Relaxed structures from a DFT study of these cases:
- the reaction Zr(hfac)* + Hhfac(g) → Zr(hfac)2* + H* (on O) at a top Zr atom (originally bonded to 6 O) on bare monoclinic ZrO2(-111)
- a top Zr atom (originally bonded to 6 O) carrying 1 hfac (the surface has 1 H on its O atoms) on bare monoclinic ZrO2(-111)
- a top Zr atom (originally bonded to 6 O) carrying 2 hfac (the surface has 2 H on its O atoms) on bare monoclinic ZrO2(-111)

They can include metastable forms and reference structures, such as a clean host or a free molecule. Learned potentials proposed many of the starting structures, and made any amorphous part.

A slab (C10F12H4O76Zr36), relaxed in r2SCAN+rVV10 with the first 36 atoms held:
138
Lattice="11.9703 0 0 -4.9808 11.1149 0 0 0 27.5" pbc="T T F"
O 8.003 3.232 6
O 2.352 6.937 6
O -3.298 10.642 6
O 10.682 0.442 6.446
O 5.031 4.147 6.446
O -0.619 7.852 6.446
O 4.436 0.532 6.537
O -1.214 4.237 6.537
O 5.106 7.942 6.537
O 8.232 0.659 6.926
Zr 9.528 2.347 6.899
O 2.582 4.364 6.926
Zr 3.877 6.052 6.899
O -3.069 8.069 6.926
Zr -1.773 9.757 6.899
O 1.8 2.027 7.142
O 8.12 5.732 7.142
O 2.47 9.437 7.142
Zr 3.832 2.599 7.155
Zr -1.819 6.304 7.155
Zr 4.501 10.009 7.155
Zr 6.307 0.128 7.431
Zr 0.589 0.353 7.428
Zr 0.657 3.833 7.431
Zr 6.909 4.058 7.428
Zr 6.976 7.538 7.431
Zr 1.258 7.763 7.428
O 5.876 2.143 7.948
O 0.226 5.848 7.948
O 6.546 9.553 7.948
O -0.562 2.257 8.149
O 5.758 5.962 8.149
O 0.108 9.667 8.149
O 8.593 3.098 8.498
O 2.943 6.803 8.498
O -2.708 10.508 8.498
O 3.768 2.949 9.138
O -1.889 6.629 9.136
O 4.434 10.369 9.133
O 6.695 0.214 9.511
O 1.037 3.899 9.525
O 7.354 7.601 9.504
O 0.248 0.323 9.733
O 6.566 4.007 9.731
O 0.919 7.713 9.731
Zr 5.539 2.062 10.059
Zr -0.108 5.775 10.059
Zr 6.218 9.481 10.056
O 4.262 0.464 10.234
O 4.922 7.886 10.245
Zr -0.279 2.294 10.34
O -1.38 4.165 10.305
Zr 6.04 5.994 10.275
Zr 0.411 9.703 10.284
Zr 8.609 3.567 10.495
Zr 2.954 7.301 10.512
O -1.547 9.133 10.55
Zr -2.69 10.962 10.499
O 9.735 1.738 10.576
O 4.085 5.428 10.572
Zr -2.855 7.583 10.748
Zr 8.441 0.137 10.768
Zr 2.807 3.853 10.759
O 1.808 1.857 11.092
O 8.117 5.571 11.078
O 2.469 9.294 11.073
O -3.995 9.396 11.248
O 7.309 1.991 11.312
O 1.649 5.677 11.302
O 4.55 2.952 11.648
O -1.074 6.723 11.626
O 5.24 10.438 11.621
O 6.061 6.443 12.3
O 0.438 10.167 12.309
O -0.217 2.641 12.449
O 8.942 3.639 12.695
O 3.227 7.32 12.667
O -2.396 11.007 12.669
O -3.194 7.47 12.826
O 8.104 0.042 12.881
O 2.455 3.713 12.874
Zr 1.564 1.684 13.219
Zr 7.786 5.508 13.225
Zr 2.101 9.226 13.383
Zr 7.702 2.039 13.488
O 6.542 3.917 13.515
Zr 2.013 5.714 13.46
O 6.336 8.871 13.548
Zr 4.535 3.301 13.632
Zr -1.127 7.014 13.609
Zr -3.625 9.408 13.585
Zr 5.209 10.692 13.604
O 0.007 5.132 13.66
O 0.906 7.517 13.7
O 0.271 0.149 13.771
O 5.754 1.529 13.806
Zr 5.04 7.289 13.803
Zr -1.325 3.587 13.922
Zr -0.488 10.93 13.905
O 9.733 1.59 14.117
O 4.044 5.345 14.126
O -1.559 9.031 14.18
O 3.311 1.709 14.349
O -2.409 5.505 14.286
O 3.984 9.133 14.353
O 1.055 10.087 14.813
O 6.712 6.46 14.871
O 0.658 2.72 15.053
H 7.243 7.21 15.264
O 8.058 8.694 15.498
O 7.793 2.652 15.601
O 1.865 5.37 15.631
F 5.123 3.601 16.128
O -1.647 3.768 16.111
H -3.13 8.66 16.056
C 0.961 2.603 16.29
F 1.585 0.339 16.484
F 11.426 0.782 16.534
F -0.816 6.327 16.491
C 7.466 3.39 16.552
C 1.935 4.838 16.745
C 9.604 4.533 16.801
C 0.66 1.223 16.906
C 6.031 3.175 17.071
C 1.547 3.536 17.118
C 8.262 4.371 17.144
F 5.793 1.884 17.275
C -1.628 5.747 17.405
F 3.764 6.149 17.441
C 2.538 5.762 17.827
H 7.816 5.045 17.859
F -2.455 6.692 17.859
F 1.785 6.856 17.968
H 1.702 3.256 18.148
F 0.696 1.231 18.243
F 5.753 3.848 18.183
F -0.847 5.35 18.422
F 2.651 5.172 19.023

A slab (C10F12H4O76Zr36), relaxed in r2SCAN+rVV10 with the first 36 atoms held:
138
Lattice="11.9703 0 0 -4.9808 11.1149 0 0 0 27.5" pbc="T T F"
O 8.003 3.232 6
O 2.352 6.937 6
O -3.298 10.642 6
O 10.682 0.442 6.446
O 5.031 4.147 6.446
O -0.619 7.852 6.446
O 4.436 0.532 6.537
O -1.214 4.237 6.537
O 5.106 7.942 6.537
O 8.232 0.659 6.926
Zr 9.528 2.347 6.899
O 2.582 4.364 6.926
Zr 3.877 6.052 6.899
O -3.069 8.069 6.926
Zr -1.773 9.757 6.899
O 1.8 2.027 7.142
O 8.12 5.732 7.142
O 2.47 9.437 7.142
Zr 3.832 2.599 7.155
Zr -1.819 6.304 7.155
Zr 4.501 10.009 7.155
Zr 6.307 0.128 7.431
Zr 0.589 0.353 7.428
Zr 0.657 3.833 7.431
Zr 6.909 4.058 7.428
Zr 6.976 7.538 7.431
Zr 1.258 7.763 7.428
O 5.876 2.143 7.948
O 0.226 5.848 7.948
O 6.546 9.553 7.948
O -0.562 2.257 8.149
O 5.758 5.962 8.149
O 0.108 9.667 8.149
O 8.593 3.098 8.498
O 2.943 6.803 8.498
O -2.708 10.508 8.498
O 3.768 2.949 9.136
O -1.888 6.625 9.135
O 4.438 10.373 9.135
O 6.694 0.212 9.513
O 1.036 3.901 9.523
O 7.357 7.616 9.505
O 0.247 0.318 9.734
O 6.563 4.004 9.732
O 0.919 7.712 9.734
Zr 5.543 2.064 10.058
Zr -0.102 5.771 10.056
Zr 6.209 9.483 10.053
O 4.263 0.461 10.228
O 4.918 7.889 10.224
Zr -0.285 2.294 10.339
O -1.381 4.166 10.306
Zr 6.045 5.994 10.275
Zr 0.408 9.699 10.288
Zr 8.604 3.581 10.51
Zr 2.958 7.302 10.522
O -1.557 9.131 10.549
Zr -2.682 10.972 10.485
O 9.734 1.738 10.583
O 4.091 5.427 10.581
Zr -2.856 7.561 10.744
Zr 8.439 0.139 10.771
Zr 2.808 3.854 10.755
O 1.803 1.861 11.082
O 8.108 5.579 11.076
O 2.468 9.296 11.078
O 7.308 1.989 11.312
O 1.65 5.676 11.3
O -3.997 9.402 11.279
O 4.538 2.936 11.643
O -1.072 6.72 11.622
O 5.241 10.429 11.629
O 6.062 6.492 12.279
O 0.421 10.139 12.32
O -0.222 2.635 12.449
O -2.388 11.018 12.646
O 8.941 3.639 12.706
O 3.215 7.322 12.676
O -3.184 7.479 12.824
O 8.098 0.039 12.882
O 2.447 3.71 12.868
Zr 1.566 1.697 13.211
Zr 7.729 5.55 13.297
Zr 2.111 9.214 13.386
Zr 7.698 2.041 13.484
O 6.528 3.896 13.475
Zr 2.016 5.717 13.457
Zr -3.616 9.438 13.478
Zr 4.53 3.297 13.627
O 0 5.132 13.648
Zr -1.128 7.004 13.601
O 6.364 8.908 13.601
Zr 5.202 10.694 13.614
O 0.896 7.516 13.724
O 0.292 0.152 13.78
O 5.75 1.518 13.813
Zr 5.086 7.266 13.842
Zr -1.336 3.589 13.915
Zr -0.483 10.926 13.917
O 9.73 1.587 14.125
O 4.032 5.329 14.116
O -1.629 9.049 14.224
O -2.407 5.525 14.302
O 3.305 1.704 14.35
O 3.991 9.139 14.361
O 6.69 6.457 14.808
O 1.049 10.076 14.819
O 0.656 2.709 15.051
H 7.495 7.671 15.389
O 8.024 8.536 15.546
O 7.783 2.672 15.594
O 1.861 5.341 15.629
H -3.144 8.321 16.032
F 5.119 3.605 16.125
O -1.648 3.764 16.111
C 0.967 2.578 16.283
F 1.566 0.293 16.446
F 11.417 0.769 16.534
C 7.462 3.407 16.548
F -0.765 6.291 16.49
C 1.944 4.807 16.741
C 9.605 4.538 16.791
C 0.663 1.192 16.89
C 6.029 3.194 17.071
C 1.557 3.504 17.116
C 8.263 4.383 17.14
F 5.796 1.905 17.291
C -1.629 5.76 17.38
F 3.766 6.146 17.41
F -2.465 6.743 17.75
C 2.559 5.727 17.82
H 7.821 5.061 17.852
F 1.787 6.803 17.997
H 1.724 3.218 18.142
F 0.722 1.185 18.226
F 5.75 3.879 18.175
F -0.914 5.4 18.455
F 2.714 5.122 19.004

A slab (C10F12H4O76Zr36), relaxed in r2SCAN+rVV10 with the first 36 atoms held:
138
Lattice="11.9703 0 0 -4.9808 11.1149 0 0 0 27.5" pbc="T T F"
O 8.003 3.232 6
O 2.352 6.937 6
O -3.298 10.642 6
O 10.682 0.442 6.446
O 5.031 4.147 6.446
O -0.619 7.852 6.446
O 4.436 0.532 6.537
O -1.214 4.237 6.537
O 5.106 7.942 6.537
O 8.232 0.659 6.926
Zr 9.528 2.347 6.899
O 2.582 4.364 6.926
Zr 3.877 6.052 6.899
O -3.069 8.069 6.926
Zr -1.773 9.757 6.899
O 1.8 2.027 7.142
O 8.12 5.732 7.142
O 2.47 9.437 7.142
Zr 3.832 2.599 7.155
Zr -1.819 6.304 7.155
Zr 4.501 10.009 7.155
Zr 6.307 0.128 7.431
Zr 0.589 0.353 7.428
Zr 0.657 3.833 7.431
Zr 6.909 4.058 7.428
Zr 6.976 7.538 7.431
Zr 1.258 7.763 7.428
O 5.876 2.143 7.948
O 0.226 5.848 7.948
O 6.546 9.553 7.948
O -0.562 2.257 8.149
O 5.758 5.962 8.149
O 0.108 9.667 8.149
O 8.593 3.098 8.498
O 2.943 6.803 8.498
O -2.708 10.508 8.498
O 3.778 2.964 9.129
O -1.889 6.637 9.139
O 4.444 10.383 9.145
O 6.707 0.218 9.52
O 1.037 3.921 9.515
O 7.365 7.619 9.517
O 0.239 0.317 9.743
O 6.563 4.009 9.732
O 0.913 7.72 9.74
Zr -0.111 5.777 10.037
Zr 5.551 2.058 10.059
Zr 6.212 9.494 10.073
O 4.26 0.468 10.188
O 4.919 7.882 10.183
Zr -0.285 2.304 10.329
O -1.395 4.163 10.259
Zr 6.035 6.006 10.273
Zr 0.4 9.724 10.325
Zr 8.608 3.561 10.495
Zr 2.958 7.336 10.504
Zr -2.683 10.982 10.48
O 9.748 1.722 10.618
O 4.095 5.441 10.599
O -1.559 9.124 10.551
Zr 2.82 3.86 10.729
Zr 8.452 0.113 10.802
Zr -2.856 7.577 10.769
O 1.802 1.89 11.045
O 8.097 5.57 11.069
O 2.447 9.313 11.083
O 7.307 1.985 11.316
O 1.649 5.692 11.294
O -3.983 9.404 11.295
O 4.541 2.94 11.639
O -1.087 6.65 11.64
O 5.204 10.306 11.685
O 6.079 6.55 12.312
O 0.399 10.186 12.349
O -0.188 2.767 12.411
O 3.266 7.343 12.617
O -2.312 11.084 12.577
O 8.921 3.661 12.679
O 2.481 3.746 12.845
O 8.092 0.057 12.921
O -3.244 7.451 12.851
Zr 1.575 1.723 13.166
Zr 7.805 5.507 13.201
O 0.248 0.182 13.39
Zr 2.044 5.746 13.372
Zr 2.045 9.282 13.406
Zr 7.648 2.048 13.476
O 6.51 3.937 13.469
Zr -3.545 9.505 13.489
Zr 4.522 3.314 13.628
Zr -1.085 6.958 13.606
O 0.952 7.505 13.726
Zr 5.231 10.731 13.707
O 5.698 1.539 13.826
Zr 5.037 7.324 13.824
Zr -1.326 3.567 13.915
O 0.121 5.107 13.87
O -1.501 8.898 13.933
O 6.504 8.906 13.979
Zr -0.626 10.924 14.033
O 9.718 1.639 14.055
O 3.954 5.442 14.215
O -2.398 5.474 14.288
O 3.985 9.111 14.307
O 3.273 1.805 14.355
O 6.66 6.314 14.91
O 0.993 10.095 14.854
O 0.448 2.44 15.024
O -2.654 10.518 15.206
H 7.17 6.901 15.479
O 7.775 2.617 15.591
H 1.919 0.126 15.694
O 5.84 11.015 15.878
F 2.117 4.22 15.971
F 5.125 3.628 16.092
O -1.673 3.739 16.127
C 0.715 2.305 16.268
F -0.706 6.187 16.527
C 7.443 3.339 16.556
C 9.564 4.517 16.777
C 11.331 0.287 16.924
C 1.636 3.374 16.894
C 5.996 3.142 17.04
C 0.279 1.349 17.154
F 5.718 1.855 17.2
C 8.234 4.308 17.162
F -2.658 6.859 17.179
C -1.777 5.845 17.261
F 2.682 2.812 17.517
F 0.969 4.102 17.802
H 7.784 4.978 17.879
F 5.147 9.609 17.928
H 0.63 1.45 18.174
F 5.717 3.791 18.167
C 5.947 10.629 18.207
F -1.386 5.748 18.537
F 7.04 10.154 18.83
F 10.293 0.333 19.063

A slab (C10F12H4O76Zr36), relaxed in r2SCAN+rVV10 with the first 36 atoms held:
138
Lattice="11.9703 0 0 -4.9808 11.1149 0 0 0 27.5" pbc="T T F"
O 8.003 3.232 6
O 2.352 6.937 6
O -3.298 10.642 6
O 10.682 0.442 6.446
O 5.031 4.147 6.446
O -0.619 7.852 6.446
O 4.436 0.532 6.537
O -1.214 4.237 6.537
O 5.106 7.942 6.537
O 8.232 0.659 6.926
Zr 9.528 2.347 6.899
O 2.582 4.364 6.926
Zr 3.877 6.052 6.899
O -3.069 8.069 6.926
Zr -1.773 9.757 6.899
O 1.8 2.027 7.142
O 8.12 5.732 7.142
O 2.47 9.437 7.142
Zr 3.832 2.599 7.155
Zr -1.819 6.304 7.155
Zr 4.501 10.009 7.155
Zr 6.307 0.128 7.431
Zr 0.589 0.353 7.428
Zr 0.657 3.833 7.431
Zr 6.909 4.058 7.428
Zr 6.976 7.538 7.431
Zr 1.258 7.763 7.428
O 5.876 2.143 7.948
O 0.226 5.848 7.948
O 6.546 9.553 7.948
O -0.562 2.257 8.149
O 5.758 5.962 8.149
O 0.108 9.667 8.149
O 8.593 3.098 8.498
O 2.943 6.803 8.498
O -2.708 10.508 8.498
O 3.769 2.951 9.138
O -1.889 6.634 9.137
O 4.435 10.368 9.132
O 6.695 0.215 9.51
O 1.038 3.9 9.526
O 7.356 7.602 9.504
O 0.249 0.324 9.733
O 6.566 4.006 9.731
O 0.917 7.713 9.733
Zr 5.539 2.061 10.059
Zr -0.11 5.776 10.059
Zr 6.222 9.48 10.054
O 4.259 0.465 10.227
O 4.923 7.885 10.243
Zr -0.278 2.295 10.342
O -1.379 4.164 10.304
Zr 6.041 5.993 10.274
Zr 0.41 9.705 10.285
Zr 8.611 3.564 10.493
Zr 2.955 7.301 10.511
Zr -2.691 10.964 10.501
O 9.736 1.736 10.575
O 4.087 5.427 10.574
O -1.547 9.135 10.557
Zr 8.439 0.137 10.765
Zr 2.807 3.852 10.76
Zr -2.855 7.584 10.755
O 1.806 1.861 11.094
O 8.12 5.571 11.075
O 2.471 9.293 11.07
O 7.309 1.989 11.311
O 1.651 5.678 11.302
O -3.996 9.397 11.252
O 4.549 2.947 11.649
O -1.081 6.717 11.629
O 5.244 10.437 11.618
O 6.067 6.446 12.298
O 0.453 10.192 12.303
O -0.219 2.636 12.454
O 8.944 3.634 12.69
O 3.236 7.323 12.665
O -2.401 11.02 12.669
O -3.208 7.465 12.84
O 8.108 0.044 12.877
O 2.458 3.714 12.877
Zr 1.564 1.688 13.226
Zr 7.796 5.499 13.215
Zr 2.103 9.229 13.38
Zr 7.703 2.04 13.486
O 6.541 3.919 13.505
Zr 2.016 5.715 13.458
Zr 4.537 3.301 13.634
Zr -1.124 7.012 13.613
O 6.335 8.876 13.568
Zr -3.607 9.412 13.595
Zr 5.209 10.695 13.597
O 0.016 5.128 13.667
O 0.912 7.517 13.686
O 0.276 0.146 13.795
O 5.759 1.533 13.815
Zr 5.042 7.29 13.792
Zr -1.324 3.589 13.93
Zr -0.486 10.931 13.902
O 9.733 1.589 14.121
O 4.053 5.348 14.127
O -1.533 9.021 14.105
O -2.407 5.493 14.282
O 3.313 1.71 14.353
O 3.985 9.138 14.356
O 1.056 10.085 14.81
O 6.729 6.46 14.875
O 0.663 2.731 15.06
H 7.296 7.176 15.251
O -3.786 8.811 15.545
O 7.809 2.682 15.59
O 1.876 5.399 15.63
F 5.139 3.609 16.126
O -1.633 3.779 16.118
H 7.465 9.134 16.094
C 0.955 2.635 16.302
F 11.395 0.828 16.547
F -0.845 6.361 16.523
F 1.548 0.373 16.59
C 7.482 3.405 16.553
C 1.948 4.867 16.744
C 9.625 4.533 16.827
C 0.621 1.278 16.949
C 6.047 3.181 17.068
C 1.557 3.567 17.119
C 8.28 4.372 17.163
F 5.815 1.888 17.265
C -1.597 5.728 17.452
F 3.796 6.144 17.452
C 2.553 5.791 17.824
H 7.839 5.032 17.893
F 1.826 6.904 17.936
F -2.406 6.628 18.003
H 1.701 3.296 18.153
F 5.765 3.847 18.183
F 0.603 1.327 18.286
F -0.75 5.289 18.402
F 2.633 5.216 19.029
